Relaxed structures from a DFT study of an adlayer of CH3C on Co/Si-terminated CoSi(100)

They can include metastable forms and reference structures, such as a clean host or a free molecule. Learned potentials proposed many of the starting structures, and made any amorphous part.

A slab (C10Co48H15Si48), relaxed in rev-vdW-DF2 with the first 48 atoms held:
121
Lattice="12.4992 0 0 -3.1248 9.3744 0 0 0 25" pbc="T T F"
Co 0 2.219 6
Co 6.25 2.219 6
Co 3.125 5.344 6
Co 9.374 5.344 6
Co 0 8.469 6
Co 6.25 8.469 6
Si 0.983 0 6.055
Si 7.232 0 6.055
Si 4.107 3.125 6.055
Si 10.357 3.125 6.055
Si 0.983 6.25 6.055
Si 7.232 6.25 6.055
Si 4.687 0.58 6.874
Si 10.937 0.58 6.874
Co 2.468 1.562 6.929
Co 8.718 1.562 6.929
Si 1.562 3.704 6.874
Si 7.812 3.704 6.874
Co -0.657 4.687 6.929
Co 5.593 4.687 6.929
Si -1.562 6.829 6.874
Si 4.687 6.829 6.874
Co 2.468 7.812 6.929
Co 8.718 7.812 6.929
Co 4.687 2.468 8.21
Co 10.937 2.468 8.21
Co 1.562 5.593 8.21
Co 7.812 5.593 8.21
Co -1.562 8.718 8.21
Co 4.687 8.718 8.21
Si 0.58 1.562 8.264
Si 6.829 1.562 8.264
Si 3.704 4.687 8.264
Si 9.954 4.687 8.264
Si 0.58 7.812 8.264
Si 6.829 7.812 8.264
Co 5.344 0 9.139
Co 11.594 0 9.139
Si 3.125 0.983 9.084
Si 9.374 0.983 9.084
Co 2.219 3.125 9.139
Co 8.469 3.125 9.139
Si 0 4.107 9.084
Si 6.25 4.107 9.084
Co -0.906 6.25 9.139
Co 5.344 6.25 9.139
Si 3.125 7.232 9.084
Si 9.374 7.232 9.084
Co 0.012 2.21 10.409
Co 6.245 2.207 10.447
Co 3.125 5.331 10.415
Co 9.376 5.33 10.437
Co -0.004 8.458 10.447
Co 6.25 8.464 10.425
Si 0.996 0.02 10.5
Si 4.119 3.137 10.496
Si 10.36 3.115 10.461
Si 0.981 6.223 10.482
Si 7.243 6.269 10.497
Si 4.1 9.351 10.483
Si 4.655 0.572 11.325
Si 10.926 0.592 11.276
Co 8.718 1.525 11.292
Co 2.493 1.585 11.324
Si 1.545 3.726 11.277
Si 7.778 3.684 11.328
Co -0.629 4.659 11.302
Co 5.63 4.703 11.314
Si -1.598 6.823 11.322
Si 4.667 6.853 11.268
Co 2.475 7.764 11.311
Co 8.75 7.823 11.309
Co 10.933 2.493 12.608
Co 7.869 5.61 12.645
Si 6.842 1.437 12.748
Co 4.757 2.507 12.655
Si 9.922 4.567 12.706
Si 0.55 7.699 12.725
Co 4.713 8.71 12.709
Co -1.501 8.765 12.657
Si 0.618 1.617 12.823
Si 3.79 4.74 12.763
Co 1.575 5.588 12.757
Si 6.911 7.88 12.805
Co 11.523 0.112 13.427
Co 8.382 3.002 13.443
Co 2.186 3.26 13.417
Co -1.026 6.137 13.399
Co 5.311 6.375 13.411
Co 2.112 9.27 13.401
Si 9.418 0.953 13.497
Si -0.146 4.009 13.536
Si 3.007 7.162 13.538
Si 3.133 1.293 13.589
Si 6.258 4.406 13.606
Si 9.377 7.538 13.581
C 6.383 2.673 14.145
C 9.508 5.81 14.123
C 0.14 8.941 14.134
C 1.337 4.534 14.485
C 4.495 7.664 14.484
C 9.324 5.3 15.543
H 6.113 1.093 15.63
C 6.143 2.197 15.569
H 9.409 4.197 15.596
H -0.087 7.365 15.628
C -0.069 8.468 15.564
C 1.692 4.894 15.891
H 8.335 5.583 15.944
C 4.864 8.059 15.876
H 5.182 2.574 15.959
H 2.777 5.084 15.987
H 5.95 8.239 15.963
H -1.027 8.838 15.967
H 6.942 2.54 16.249
H 10.092 5.714 16.219
H 1.164 5.795 16.245
H 0.736 8.823 16.23
H 4.349 8.977 16.206
H 1.436 4.067 16.575
H 4.6 7.255 16.585

A slab (C10Co48H15Si48), relaxed in rev-vdW-DF2 with the first 48 atoms held:
121
Lattice="12.4992 0 0 -3.1248 9.3744 0 0 0 25" pbc="T T F"
Co 0 2.219 6
Co 6.25 2.219 6
Co 3.125 5.344 6
Co 9.374 5.344 6
Co 0 8.469 6
Co 6.25 8.469 6
Si 0.983 0 6.055
Si 7.232 0 6.055
Si 4.107 3.125 6.055
Si 10.357 3.125 6.055
Si 0.983 6.25 6.055
Si 7.232 6.25 6.055
Si 4.687 0.58 6.874
Si 10.937 0.58 6.874
Co 2.468 1.562 6.929
Co 8.718 1.562 6.929
Si 1.562 3.704 6.874
Si 7.812 3.704 6.874
Co -0.657 4.687 6.929
Co 5.593 4.687 6.929
Si -1.562 6.829 6.874
Si 4.687 6.829 6.874
Co 2.468 7.812 6.929
Co 8.718 7.812 6.929
Co 4.687 2.468 8.21
Co 10.937 2.468 8.21
Co 1.562 5.593 8.21
Co 7.812 5.593 8.21
Co -1.562 8.718 8.21
Co 4.687 8.718 8.21
Si 0.58 1.562 8.264
Si 6.829 1.562 8.264
Si 3.704 4.687 8.264
Si 9.954 4.687 8.264
Si 0.58 7.812 8.264
Si 6.829 7.812 8.264
Co 5.344 0 9.139
Co 11.594 0 9.139
Si 3.125 0.983 9.084
Si 9.374 0.983 9.084
Co 2.219 3.125 9.139
Co 8.469 3.125 9.139
Si 0 4.107 9.084
Si 6.25 4.107 9.084
Co -0.906 6.25 9.139
Co 5.344 6.25 9.139
Si 3.125 7.232 9.084
Si 9.374 7.232 9.084
Co 0.014 2.206 10.436
Co 6.249 2.216 10.45
Co 3.133 5.327 10.408
Co 9.371 5.325 10.435
Si 0.989 6.237 10.448
Co 0.006 8.461 10.429
Co 6.246 8.466 10.425
Si 1.003 0.001 10.471
Si 4.12 3.143 10.499
Si 10.364 3.117 10.479
Si 7.239 6.264 10.5
Si 4.104 9.359 10.482
Si 4.667 0.579 11.318
Si 10.918 0.595 11.277
Co 8.725 1.536 11.296
Co 2.506 1.565 11.31
Si 1.536 3.708 11.302
Si 7.785 3.694 11.333
Co -0.655 4.677 11.296
Co 5.612 4.706 11.33
Si -1.612 6.826 11.3
Si 4.66 6.846 11.272
Co 2.483 7.781 11.29
Co 8.742 7.823 11.298
Co 10.98 2.472 12.633
Co 1.581 5.639 12.601
Co -1.499 8.748 12.641
Si 0.64 1.504 12.716
Co 4.768 2.513 12.659
Si 9.964 4.574 12.748
Co 7.872 5.607 12.651
Si 0.56 7.716 12.692
Co 4.707 8.716 12.706
Si 6.848 1.451 12.754
Si 3.727 4.723 12.826
Si 6.896 7.869 12.788
Co 11.474 0.091 13.43
Co 2.135 3.207 13.448
Co -1.062 6.248 13.424
Co 5.294 6.379 13.41
Co 2.125 9.269 13.395
Si 9.394 0.961 13.499
Co 8.393 3.02 13.456
Si 3.002 7.142 13.531
Si 3.162 1.269 13.562
Si 0.023 4.364 13.566
Si 6.249 4.41 13.6
Si 9.359 7.54 13.594
C 9.457 5.813 14.141
C 0.177 8.927 14.139
C 0.135 2.648 14.152
C 6.395 2.685 14.154
C 4.484 7.691 14.468
C -0.013 2.18 15.59
C 6.157 2.22 15.583
H 9.316 4.191 15.604
C 9.253 5.297 15.556
H 0.184 7.346 15.649
C 0.018 8.435 15.568
H 0.207 1.104 15.702
H 6.127 1.117 15.652
C 4.855 8.079 15.861
H 5.941 8.261 15.941
H 11.462 2.351 15.961
H 5.197 2.601 15.97
H 8.267 5.593 15.951
H -0.991 8.653 15.958
H 10.025 5.691 16.24
H 0.745 8.926 16.239
H 4.341 8.994 16.199
H 6.956 2.57 16.259
H 0.678 2.731 16.252
H 4.596 7.27 16.566

A slab (C12Co48H18Si48), relaxed in rev-vdW-DF2 with the first 48 atoms held:
126
Lattice="12.4992 0 0 -3.1248 9.3744 0 0 0 25" pbc="T T F"
Co 0 2.219 6
Co 6.25 2.219 6
Co 3.125 5.344 6
Co 9.374 5.344 6
Co 0 8.469 6
Co 6.25 8.469 6
Si 0.983 0 6.055
Si 7.232 0 6.055
Si 4.107 3.125 6.055
Si 10.357 3.125 6.055
Si 0.983 6.25 6.055
Si 7.232 6.25 6.055
Si 4.687 0.58 6.874
Si 10.937 0.58 6.874
Co 2.468 1.562 6.929
Co 8.718 1.562 6.929
Si 1.562 3.704 6.874
Si 7.812 3.704 6.874
Co -0.657 4.687 6.929
Co 5.593 4.687 6.929
Si -1.562 6.829 6.874
Si 4.687 6.829 6.874
Co 2.468 7.812 6.929
Co 8.718 7.812 6.929
Co 4.687 2.468 8.21
Co 10.937 2.468 8.21
Co 1.562 5.593 8.21
Co 7.812 5.593 8.21
Co -1.562 8.718 8.21
Co 4.687 8.718 8.21
Si 0.58 1.562 8.264
Si 6.829 1.562 8.264
Si 3.704 4.687 8.264
Si 9.954 4.687 8.264
Si 0.58 7.812 8.264
Si 6.829 7.812 8.264
Co 5.344 0 9.139
Co 11.594 0 9.139
Si 3.125 0.983 9.084
Si 9.374 0.983 9.084
Co 2.219 3.125 9.139
Co 8.469 3.125 9.139
Si 0 4.107 9.084
Si 6.25 4.107 9.084
Co -0.906 6.25 9.139
Co 5.344 6.25 9.139
Si 3.125 7.232 9.084
Si 9.374 7.232 9.084
Co 0.003 2.207 10.432
Co 6.252 2.207 10.432
Co 3.127 5.331 10.432
Co 9.377 5.331 10.432
Co 0.003 8.456 10.432
Co 6.252 8.456 10.432
Si 0.995 0 10.469
Si 7.245 0 10.469
Si 4.12 3.125 10.469
Si 10.37 3.125 10.469
Si 0.995 6.25 10.469
Si 7.245 6.25 10.469
Si 4.65 0.587 11.297
Si 10.899 0.587 11.297
Co 2.482 1.561 11.299
Co 8.731 1.561 11.299
Si 1.525 3.712 11.297
Si 7.774 3.712 11.297
Co -0.643 4.686 11.299
Co 5.607 4.686 11.299
Si -1.6 6.837 11.297
Si 4.65 6.837 11.297
Co 2.482 7.811 11.299
Co 8.731 7.811 11.299
Co 4.745 2.502 12.64
Co 10.994 2.502 12.64
Co 1.62 5.627 12.64
Co 7.87 5.627 12.64
Co -1.505 8.751 12.64
Co 4.745 8.751 12.64
Si 0.597 1.487 12.731
Si 6.847 1.487 12.731
Si 3.722 4.612 12.731
Si 9.972 4.612 12.731
Si 0.598 7.737 12.732
Si 6.847 7.737 12.732
Co 5.204 0.03 13.425
Co 11.453 0.03 13.425
Co 2.079 3.155 13.426
Co 8.328 3.155 13.426
Co -1.046 6.28 13.426
Co 5.203 6.28 13.426
Si 3.128 1.259 13.564
Si 9.378 1.259 13.564
Si 0.004 4.384 13.564
Si 6.253 4.384 13.564
Si 3.128 7.509 13.564
Si 9.378 7.509 13.564
C 0.107 2.676 14.162
C 6.356 2.676 14.162
C 3.231 5.801 14.162
C 9.481 5.801 14.162
C 0.107 8.926 14.162
C 6.356 8.926 14.162
C -0.071 2.189 15.59
C 6.178 2.189 15.591
C 3.053 5.314 15.591
C 9.303 5.314 15.591
C -0.071 8.439 15.591
C 6.178 8.439 15.591
H 0.089 1.098 15.677
H 6.338 1.098 15.677
H 3.212 4.223 15.677
H 9.463 4.223 15.677
H 0.089 7.348 15.677
H 6.339 7.348 15.677
H 5.164 2.411 15.965
H 11.414 2.411 15.965
H 2.04 5.536 15.966
H 8.289 5.536 15.965
H -1.086 8.66 15.965
H 5.164 8.661 15.965
H 0.648 2.678 16.269
H 6.898 2.679 16.269
H 3.773 5.803 16.269
H 10.022 5.804 16.269
H 0.647 8.929 16.27
H 6.897 8.93 16.269

A slab (C12Co48H18Si48), relaxed in rev-vdW-DF2 with the first 48 atoms held:
126
Lattice="12.4992 0 0 -3.1248 9.3744 0 0 0 25" pbc="T T F"
Co 0 2.219 6
Co 6.25 2.219 6
Co 3.125 5.344 6
Co 9.374 5.344 6
Co 0 8.469 6
Co 6.25 8.469 6
Si 0.983 0 6.055
Si 7.232 0 6.055
Si 4.107 3.125 6.055
Si 10.357 3.125 6.055
Si 0.983 6.25 6.055
Si 7.232 6.25 6.055
Si 4.687 0.58 6.874
Si 10.937 0.58 6.874
Co 2.468 1.562 6.929
Co 8.718 1.562 6.929
Si 1.562 3.704 6.874
Si 7.812 3.704 6.874
Co -0.657 4.687 6.929
Co 5.593 4.687 6.929
Si -1.562 6.829 6.874
Si 4.687 6.829 6.874
Co 2.468 7.812 6.929
Co 8.718 7.812 6.929
Co 4.687 2.468 8.21
Co 10.937 2.468 8.21
Co 1.562 5.593 8.21
Co 7.812 5.593 8.21
Co -1.562 8.718 8.21
Co 4.687 8.718 8.21
Si 0.58 1.562 8.264
Si 6.829 1.562 8.264
Si 3.704 4.687 8.264
Si 9.954 4.687 8.264
Si 0.58 7.812 8.264
Si 6.829 7.812 8.264
Co 5.344 0 9.139
Co 11.594 0 9.139
Si 3.125 0.983 9.084
Si 9.374 0.983 9.084
Co 2.219 3.125 9.139
Co 8.469 3.125 9.139
Si 0 4.107 9.084
Si 6.25 4.107 9.084
Co -0.906 6.25 9.139
Co 5.344 6.25 9.139
Si 3.125 7.232 9.084
Si 9.374 7.232 9.084
Co 0.002 2.207 10.432
Co 6.252 2.207 10.432
Co 3.127 5.331 10.432
Co 9.377 5.331 10.432
Co 0.002 8.456 10.432
Co 6.252 8.456 10.432
Si 0.995 0 10.469
Si 7.245 0 10.469
Si 4.12 3.125 10.469
Si 10.37 3.125 10.469
Si 0.995 6.25 10.469
Si 7.245 6.25 10.469
Si 4.649 0.588 11.297
Si 10.899 0.587 11.297
Co 2.481 1.561 11.299
Co 8.731 1.561 11.299
Si 1.524 3.712 11.297
Si 7.774 3.712 11.297
Co -0.643 4.686 11.299
Co 5.606 4.686 11.299
Si -1.6 6.837 11.297
Si 4.649 6.837 11.297
Co 2.481 7.811 11.299
Co 8.731 7.811 11.299
Co 4.745 2.502 12.64
Co 10.995 2.502 12.64
Co 1.62 5.627 12.64
Co 7.87 5.627 12.64
Co -1.505 8.752 12.64
Co 4.745 8.751 12.64
Si 0.597 1.487 12.731
Si 6.847 1.487 12.731
Si 3.722 4.612 12.731
Si 9.972 4.612 12.732
Si 0.597 7.737 12.731
Si 6.847 7.737 12.731
Co 5.203 0.03 13.426
Co 11.452 0.03 13.425
Co 2.078 3.155 13.426
Co 8.328 3.155 13.426
Co -1.047 6.28 13.426
Co 5.203 6.28 13.426
Si 3.129 1.26 13.565
Si 9.379 1.26 13.565
Si 0.004 4.385 13.565
Si 6.254 4.385 13.565
Si 3.129 7.509 13.566
Si 9.379 7.509 13.565
C 0.106 2.676 14.162
C 6.355 2.677 14.161
C 3.23 5.801 14.161
C 9.48 5.801 14.162
C 0.106 8.926 14.162
C 6.355 8.926 14.161
C -0.07 2.187 15.59
C 6.177 2.188 15.59
C 3.053 5.312 15.59
C 9.302 5.313 15.59
C -0.071 8.438 15.59
C 6.178 8.438 15.59
H 0.099 1.098 15.677
H 6.328 1.096 15.675
H 3.203 4.22 15.675
H 9.454 4.221 15.676
H 0.083 7.346 15.676
H 6.326 7.345 15.675
H 5.166 2.416 15.968
H 11.413 2.398 15.963
H 2.042 5.541 15.968
H 8.291 5.54 15.968
H -1.082 8.664 15.969
H 5.168 8.669 15.969
H 0.644 2.684 16.27
H 6.902 2.672 16.267
H 3.778 5.796 16.267
H 10.027 5.798 16.267
H 0.653 8.924 16.267
H 6.906 8.919 16.266

A slab (C12Co48H18Si48), relaxed in rev-vdW-DF2 with the first 48 atoms held:
126
Lattice="12.4992 0 0 -3.1248 9.3744 0 0 0 25" pbc="T T F"
Co 0 2.219 6
Co 6.25 2.219 6
Co 3.125 5.344 6
Co 9.374 5.344 6
Co 0 8.469 6
Co 6.25 8.469 6
Si 0.983 0 6.055
Si 7.232 0 6.055
Si 4.107 3.125 6.055
Si 10.357 3.125 6.055
Si 0.983 6.25 6.055
Si 7.232 6.25 6.055
Si 4.687 0.58 6.874
Si 10.937 0.58 6.874
Co 2.468 1.562 6.929
Co 8.718 1.562 6.929
Si 1.562 3.704 6.874
Si 7.812 3.704 6.874
Co -0.657 4.687 6.929
Co 5.593 4.687 6.929
Si -1.562 6.829 6.874
Si 4.687 6.829 6.874
Co 2.468 7.812 6.929
Co 8.718 7.812 6.929
Co 4.687 2.468 8.21
Co 10.937 2.468 8.21
Co 1.562 5.593 8.21
Co 7.812 5.593 8.21
Co -1.562 8.718 8.21
Co 4.687 8.718 8.21
Si 0.58 1.562 8.264
Si 6.829 1.562 8.264
Si 3.704 4.687 8.264
Si 9.954 4.687 8.264
Si 0.58 7.812 8.264
Si 6.829 7.812 8.264
Co 5.344 0 9.139
Co 11.594 0 9.139
Si 3.125 0.983 9.084
Si 9.374 0.983 9.084
Co 2.219 3.125 9.139
Co 8.469 3.125 9.139
Si 0 4.107 9.084
Si 6.25 4.107 9.084
Co -0.906 6.25 9.139
Co 5.344 6.25 9.139
Si 3.125 7.232 9.084
Si 9.374 7.232 9.084
Co -0.006 2.202 10.447
Co 6.247 2.211 10.415
Co 3.119 5.327 10.447
Co 9.372 5.336 10.415
Co -0.003 8.461 10.415
Co 6.244 8.452 10.446
Si 7.243 0.017 10.491
Si 4.103 3.1 10.486
Si 10.368 3.142 10.491
Si 7.227 6.224 10.486
Si 0.993 6.267 10.491
Si -2.147 9.349 10.486
Si 4.668 0.608 11.271
Si 10.897 0.569 11.322
Co 2.484 1.516 11.32
Co 8.748 1.583 11.311
Si 1.522 3.694 11.322
Si 7.793 3.733 11.271
Co 5.609 4.641 11.32
Co -0.626 4.708 11.311
Si 4.647 6.818 11.322
Si -1.581 6.858 11.271
Co 2.498 7.833 11.311
Co 8.733 7.766 11.32
Si 0.541 1.45 12.721
Co 10.983 2.515 12.652
Si 3.666 4.575 12.721
Co 1.608 5.64 12.651
Si 6.791 7.7 12.72
Co 4.733 8.764 12.651
Si 6.906 1.621 12.76
Co 4.691 2.461 12.758
Si 10.03 4.746 12.76
Co 7.816 5.586 12.758
Si 0.656 7.871 12.76
Co -1.558 8.711 12.758
Co 5.302 0.128 13.416
Co 2.087 3.025 13.4
Co 8.427 3.252 13.415
Co 5.212 6.15 13.401
Co -0.948 6.377 13.415
Co 8.336 9.274 13.4
Si 2.979 0.914 13.557
Si 9.375 1.294 13.603
Si 6.104 4.039 13.557
Si 0.001 4.42 13.602
Si 9.228 7.163 13.558
Si 3.125 7.545 13.602
C 0.11 2.687 14.13
C 3.234 5.812 14.13
C 6.359 8.935 14.129
C 4.469 1.39 14.506
C 7.595 4.514 14.506
C -1.78 7.639 14.506
H -0.12 1.102 15.617
C -0.102 2.207 15.557
H 3.004 4.228 15.617
C 3.02 5.332 15.557
H 6.131 7.347 15.612
C 6.146 8.451 15.555
C 4.842 1.767 15.903
C 7.969 4.888 15.903
C -1.405 8.015 15.903
H 5.931 1.933 15.992
H 11.439 2.575 15.961
H 9.059 5.05 15.992
H 2.06 5.699 15.959
H -0.316 8.177 15.992
H 5.187 8.817 15.959
H 0.704 2.558 16.225
H 4.335 2.685 16.245
H 3.824 5.685 16.227
H 7.466 5.809 16.245
H 6.951 8.803 16.225
H -1.91 8.935 16.244
H 4.572 0.957 16.603
H 7.695 4.08 16.603
H -1.679 7.206 16.604

A slab (C12Co48H18Si48), relaxed in rev-vdW-DF2 with the first 48 atoms held:
126
Lattice="12.4992 0 0 -3.1248 9.3744 0 0 0 25" pbc="T T F"
Co 0 2.219 6
Co 6.25 2.219 6
Co 3.125 5.344 6
Co 9.374 5.344 6
Co 0 8.469 6
Co 6.25 8.469 6
Si 0.983 0 6.055
Si 7.232 0 6.055
Si 4.107 3.125 6.055
Si 10.357 3.125 6.055
Si 0.983 6.25 6.055
Si 7.232 6.25 6.055
Si 4.687 0.58 6.874
Si 10.937 0.58 6.874
Co 2.468 1.562 6.929
Co 8.718 1.562 6.929
Si 1.562 3.704 6.874
Si 7.812 3.704 6.874
Co -0.657 4.687 6.929
Co 5.593 4.687 6.929
Si -1.562 6.829 6.874
Si 4.687 6.829 6.874
Co 2.468 7.812 6.929
Co 8.718 7.812 6.929
Co 4.687 2.468 8.21
Co 10.937 2.468 8.21
Co 1.562 5.593 8.21
Co 7.812 5.593 8.21
Co -1.562 8.718 8.21
Co 4.687 8.718 8.21
Si 0.58 1.562 8.264
Si 6.829 1.562 8.264
Si 3.704 4.687 8.264
Si 9.954 4.687 8.264
Si 0.58 7.812 8.264
Si 6.829 7.812 8.264
Co 5.344 0 9.139
Co 11.594 0 9.139
Si 3.125 0.983 9.084
Si 9.374 0.983 9.084
Co 2.219 3.125 9.139
Co 8.469 3.125 9.139
Si 0 4.107 9.084
Si 6.25 4.107 9.084
Co -0.906 6.25 9.139
Co 5.344 6.25 9.139
Si 3.125 7.232 9.084
Si 9.374 7.232 9.084
Co -0.002 2.211 10.415
Co 6.244 2.202 10.447
Co 3.123 5.336 10.415
Co 9.368 5.327 10.447
Co -0.006 8.452 10.446
Co 6.247 8.461 10.415
Si 0.994 0.017 10.491
Si 4.118 3.142 10.491
Si 10.353 3.1 10.485
Si 0.978 6.225 10.486
Si 7.243 6.266 10.491
Si 4.103 9.35 10.486
Si 4.648 0.568 11.323
Si 10.918 0.608 11.271
Co 8.734 1.516 11.32
Co 2.498 1.583 11.311
Si 1.544 3.733 11.27
Si 7.773 3.694 11.322
Co -0.641 4.641 11.319
Co 5.624 4.708 11.311
Si -1.602 6.818 11.322
Si 4.669 6.858 11.271
Co 2.484 7.766 11.319
Co 8.749 7.832 11.311
Co 4.732 2.514 12.65
Si 6.791 1.451 12.721
Si 9.916 4.575 12.72
Co 7.859 5.64 12.652
Si 0.543 7.7 12.721
Co -1.515 8.765 12.652
Si 0.657 1.621 12.76
Co 10.941 2.461 12.758
Si 3.781 4.746 12.759
Co 1.567 5.586 12.758
Si 6.907 7.871 12.76
Co 4.693 8.711 12.759
Co 11.554 0.128 13.415
Co 8.337 3.026 13.4
Co 2.177 3.252 13.416
Co -1.036 6.149 13.4
Co 5.303 6.378 13.415
Co 2.089 9.273 13.401
Si 9.23 0.915 13.558
Si 3.125 1.294 13.603
Si -0.144 4.038 13.556
Si 6.25 4.419 13.6
Si 2.981 7.162 13.557
Si 9.376 7.544 13.602
C 6.36 2.686 14.13
C 9.486 5.811 14.13
C 0.111 8.936 14.131
C 10.722 1.391 14.506
C 1.345 4.515 14.506
C 4.471 7.641 14.506
H 6.128 1.107 15.621
C 6.148 2.211 15.559
H 9.252 4.223 15.611
C 9.273 5.327 15.555
H -0.124 7.351 15.615
C -0.103 8.455 15.557
C 11.1 1.77 15.901
C 1.721 4.894 15.901
C 4.85 8.017 15.901
H -0.312 1.953 15.982
H 5.191 2.582 15.964
H 2.81 5.064 15.987
H 8.316 5.697 15.961
H 5.939 8.184 15.986
H -1.062 8.824 15.96
H 6.955 2.563 16.225
H 10.581 2.68 16.248
H 10.08 5.674 16.225
H 1.213 5.812 16.242
H 0.702 8.804 16.227
H 4.345 8.937 16.243
H 10.848 0.955 16.601
H 1.455 4.086 16.605
H 4.583 7.209 16.604

A slab (C14Co48H21Si48), relaxed in rev-vdW-DF2 with the first 48 atoms held:
131
Lattice="12.4992 0 0 -3.1248 9.3744 0 0 0 25" pbc="T T F"
Co 0 2.219 6
Co 6.25 2.219 6
Co 3.125 5.344 6
Co 9.374 5.344 6
Co 0 8.469 6
Co 6.25 8.469 6
Si 0.983 0 6.055
Si 7.232 0 6.055
Si 4.107 3.125 6.055
Si 10.357 3.125 6.055
Si 0.983 6.25 6.055
Si 7.232 6.25 6.055
Si 4.687 0.58 6.874
Si 10.937 0.58 6.874
Co 2.468 1.562 6.929
Co 8.718 1.562 6.929
Si 1.562 3.704 6.874
Si 7.812 3.704 6.874
Co -0.657 4.687 6.929
Co 5.593 4.687 6.929
Si -1.562 6.829 6.874
Si 4.687 6.829 6.874
Co 2.468 7.812 6.929
Co 8.718 7.812 6.929
Co 4.687 2.468 8.21
Co 10.937 2.468 8.21
Co 1.562 5.593 8.21
Co 7.812 5.593 8.21
Co -1.562 8.718 8.21
Co 4.687 8.718 8.21
Si 0.58 1.562 8.264
Si 6.829 1.562 8.264
Si 3.704 4.687 8.264
Si 9.954 4.687 8.264
Si 0.58 7.812 8.264
Si 6.829 7.812 8.264
Co 5.344 0 9.139
Co 11.594 0 9.139
Si 3.125 0.983 9.084
Si 9.374 0.983 9.084
Co 2.219 3.125 9.139
Co 8.469 3.125 9.139
Si 0 4.107 9.084
Si 6.25 4.107 9.084
Co -0.906 6.25 9.139
Co 5.344 6.25 9.139
Si 3.125 7.232 9.084
Si 9.374 7.232 9.084
Co 6.241 2.208 10.407
Co 3.116 5.333 10.44
Co 9.379 5.334 10.42
Co -0.005 8.462 10.416
Si 7.241 0.016 10.478
Co -0.04 2.198 10.486
Si 4.096 3.106 10.481
Si 10.368 3.129 10.536
Si 7.232 6.227 10.467
Si 0.989 6.269 10.493
Co 6.252 8.457 10.455
Si -2.152 9.352 10.485
Si 4.664 0.611 11.263
Si 10.915 0.603 11.332
Co 2.476 1.516 11.308
Co 8.763 1.595 11.328
Si 1.52 3.711 11.308
Si 7.788 3.741 11.252
Co 5.606 4.642 11.307
Si 4.648 6.823 11.312
Si -1.575 6.867 11.266
Co 2.497 7.84 11.306
Co 8.73 7.775 11.321
Co -0.631 4.689 11.354
Co 4.703 8.778 12.639
Si 0.528 1.482 12.729
Si 6.87 1.652 12.697
Co 4.694 2.474 12.747
Si 3.675 4.605 12.716
Co 7.804 5.563 12.748
Co 1.613 5.665 12.652
Si 6.796 7.648 12.69
Si 10.022 4.822 12.759
Si 0.656 7.886 12.761
Co -1.56 8.729 12.757
Co 10.993 2.661 13.067
Co 2.137 3.048 13.344
Co 5.302 0.146 13.411
Co 8.486 3.253 13.446
Co 5.206 6.148 13.387
Co -0.958 6.409 13.425
Co 8.352 9.287 13.398
Si 2.989 0.911 13.523
Si 9.343 1.103 13.467
Si 9.232 7.146 13.528
Si 6.096 4.042 13.556
Si 3.102 7.554 13.595
Si 0.043 4.481 13.683
C 3.246 5.833 14.142
C 6.37 8.796 14.118
C 0.297 2.737 14.195
C 4.44 1.409 14.497
C 7.574 4.533 14.508
C -1.815 7.699 14.495
C 9.79 2.547 14.584
C 0.496 2.267 15.631
C 3.037 5.367 15.573
C 6.142 8.425 15.574
H 3.074 4.267 15.653
H 5.915 7.353 15.693
H 0.044 1.276 15.803
C 4.823 1.78 15.892
H 1.573 2.162 15.853
C 7.854 5.038 15.885
C -1.458 8.043 15.905
H 5.909 1.97 15.973
H 8.917 5.309 16.01
H 2.057 5.696 15.96
H -0.38 8.267 15.997
H 5.294 8.985 16.002
C 9.969 2.609 16.06
H 7.255 5.926 16.133
H 4.302 2.685 16.25
H 3.815 5.771 16.245
H 7.034 8.641 16.19
H -2.016 8.915 16.286
H 0.087 2.971 16.37
H 10.441 3.559 16.369
H 10.587 1.789 16.456
H 4.578 0.958 16.588
H 8.989 2.547 16.559
H 7.616 4.268 16.64
H -1.678 7.192 16.574
